Relaxed structures from a DFT study of a single Ir adatom on Ir(111) with Ge in a quarter of its top layer

They can include metastable forms and reference structures, such as a clean host or a free molecule. Learned potentials proposed many of the starting structures, and made any amorphous part.

A clean slab (Ge4Ir60), relaxed in r2SCAN+rVV10 with the first 32 atoms held:
64
Lattice="10.8442 0 0 5.4221 9.3913 0 0 0 22.1" pbc="T T F"
Ir 1.355 0.783 2
Ir 4.066 0.783 2
Ir 6.777 0.783 2
Ir 9.488 0.783 2
Ir 2.711 3.131 2
Ir 5.422 3.131 2
Ir 8.133 3.131 2
Ir 10.844 3.131 2
Ir 4.066 5.478 2
Ir 6.777 5.478 2
Ir 9.488 5.478 2
Ir 12.199 5.478 2
Ir 5.422 7.826 2
Ir 8.133 7.826 2
Ir 10.844 7.826 2
Ir 13.555 7.826 2
Ir 2.711 1.565 4.214
Ir 5.422 1.565 4.214
Ir 8.133 1.565 4.214
Ir 10.844 1.565 4.214
Ir 4.066 3.913 4.214
Ir 6.777 3.913 4.214
Ir 9.488 3.913 4.214
Ir 12.199 3.913 4.214
Ir 5.422 6.261 4.214
Ir 8.133 6.261 4.214
Ir 10.844 6.261 4.214
Ir 13.555 6.261 4.214
Ir 6.777 8.609 4.214
Ir 9.488 8.609 4.214
Ir 12.199 8.609 4.214
Ir 14.91 8.609 4.214
Ir 2.714 0.005 6.388
Ir 8.136 0.005 6.388
Ir 4.066 2.348 6.418
Ir 6.772 2.348 6.388
Ir 9.488 2.348 6.418
Ir 12.194 2.348 6.388
Ir 2.713 4.691 6.388
Ir 5.425 4.7 6.388
Ir 8.135 4.691 6.388
Ir 10.847 4.7 6.388
Ir 6.777 7.044 6.418
Ir 9.483 7.044 6.388
Ir 12.199 7.044 6.418
Ir 14.905 7.044 6.388
Ir 5.424 9.387 6.388
Ir 10.846 9.387 6.388
Ir 4.253 0.792 8.572
Ir 9.675 0.792 8.572
Ir 2.625 2.964 8.572
Ir 8.047 2.964 8.572
Ir 5.32 3.288 8.572
Ir 10.742 3.288 8.572
Ir 6.964 5.488 8.572
Ir 12.386 5.488 8.572
Ir 5.336 7.659 8.572
Ir 10.758 7.659 8.572
Ir 8.031 7.984 8.572
Ir 13.453 7.984 8.572
Ge 1.355 0.783 8.79
Ge 6.777 0.783 8.79
Ge 4.066 5.478 8.79
Ge 9.488 5.478 8.79

A clean slab (Ge4Ir60), relaxed in PBEsol with the first 32 atoms held:
64
Lattice="10.834 0 0 5.417 9.3825 0 0 0 22.0792" pbc="T T F"
Ir 1.354 0.782 1.998
Ir 4.062 0.782 1.998
Ir 6.771 0.782 1.998
Ir 9.479 0.782 1.998
Ir 2.708 3.128 1.998
Ir 5.416 3.128 1.998
Ir 8.125 3.128 1.998
Ir 10.834 3.128 1.998
Ir 4.062 5.473 1.998
Ir 6.771 5.473 1.998
Ir 9.479 5.473 1.998
Ir 12.188 5.473 1.998
Ir 5.417 7.819 1.998
Ir 8.125 7.819 1.998
Ir 10.834 7.819 1.998
Ir 13.542 7.819 1.998
Ir 2.708 1.564 4.21
Ir 5.417 1.564 4.21
Ir 8.125 1.564 4.21
Ir 10.834 1.564 4.21
Ir 4.062 3.91 4.21
Ir 6.771 3.91 4.21
Ir 9.479 3.91 4.21
Ir 12.188 3.91 4.21
Ir 5.417 6.255 4.21
Ir 8.125 6.255 4.21
Ir 10.834 6.255 4.21
Ir 13.542 6.255 4.21
Ir 6.771 8.601 4.21
Ir 9.479 8.601 4.21
Ir 12.188 8.601 4.21
Ir 14.896 8.601 4.21
Ir 2.712 0.007 6.383
Ir 8.129 0.007 6.383
Ir 4.062 2.346 6.411
Ir 6.763 2.346 6.383
Ir 9.479 2.346 6.411
Ir 12.18 2.346 6.383
Ir 2.712 4.685 6.383
Ir 5.42 4.698 6.383
Ir 8.129 4.685 6.383
Ir 10.837 4.698 6.383
Ir 6.771 7.037 6.411
Ir 9.472 7.037 6.383
Ir 12.188 7.037 6.411
Ir 14.889 7.037 6.383
Ir 5.42 9.376 6.383
Ir 10.837 9.376 6.383
Ir 4.231 0.792 8.559
Ir 9.647 0.792 8.559
Ir 2.633 2.977 8.559
Ir 8.05 2.977 8.559
Ir 5.324 3.268 8.559
Ir 10.741 3.268 8.559
Ir 6.939 5.483 8.559
Ir 12.356 5.483 8.559
Ir 5.341 7.668 8.559
Ir 10.758 7.668 8.559
Ir 8.032 7.96 8.559
Ir 13.449 7.96 8.559
Ge 1.354 0.782 8.781
Ge 6.771 0.782 8.781
Ge 4.062 5.473 8.781
Ge 9.479 5.473 8.781

A clean slab (Ge4Ir60), relaxed in RPBE with the first 32 atoms held:
64
Lattice="10.9924 0 0 5.4962 9.5197 0 0 0 22.4021" pbc="T T F"
Ir 1.374 0.793 2.027
Ir 4.122 0.793 2.027
Ir 6.87 0.793 2.027
Ir 9.618 0.793 2.027
Ir 2.748 3.173 2.027
Ir 5.496 3.173 2.027
Ir 8.244 3.173 2.027
Ir 10.992 3.173 2.027
Ir 4.122 5.553 2.027
Ir 6.87 5.553 2.027
Ir 9.618 5.553 2.027
Ir 12.366 5.553 2.027
Ir 5.496 7.933 2.027
Ir 8.244 7.933 2.027
Ir 10.992 7.933 2.027
Ir 13.74 7.933 2.027
Ir 2.748 1.587 4.271
Ir 5.496 1.587 4.271
Ir 8.244 1.587 4.271
Ir 10.992 1.587 4.271
Ir 4.122 3.967 4.271
Ir 6.87 3.967 4.271
Ir 9.618 3.967 4.271
Ir 12.366 3.967 4.271
Ir 5.496 6.347 4.271
Ir 8.244 6.347 4.271
Ir 10.992 6.347 4.271
Ir 13.74 6.347 4.271
Ir 6.87 8.727 4.271
Ir 9.618 8.727 4.271
Ir 12.366 8.727 4.271
Ir 15.114 8.727 4.271
Ir 2.751 0.005 6.471
Ir 8.247 0.005 6.471
Ir 4.122 2.38 6.504
Ir 6.864 2.38 6.471
Ir 9.618 2.38 6.504
Ir 12.36 2.38 6.471
Ir 2.751 4.755 6.471
Ir 5.499 4.765 6.471
Ir 8.247 4.755 6.471
Ir 10.995 4.765 6.471
Ir 6.87 7.14 6.504
Ir 9.612 7.14 6.471
Ir 12.366 7.14 6.504
Ir 15.108 7.14 6.471
Ir 5.499 9.515 6.471
Ir 10.995 9.515 6.471
Ir 4.312 0.803 8.685
Ir 9.808 0.803 8.685
Ir 2.661 3.004 8.685
Ir 8.157 3.004 8.685
Ir 5.393 3.333 8.685
Ir 10.889 3.333 8.685
Ir 7.06 5.563 8.685
Ir 12.556 5.563 8.685
Ir 5.409 7.764 8.685
Ir 10.905 7.764 8.685
Ir 8.141 8.093 8.685
Ir 13.637 8.093 8.685
Ge 1.374 0.793 8.94
Ge 6.87 0.793 8.94
Ge 4.122 5.553 8.94
Ge 9.618 5.553 8.94
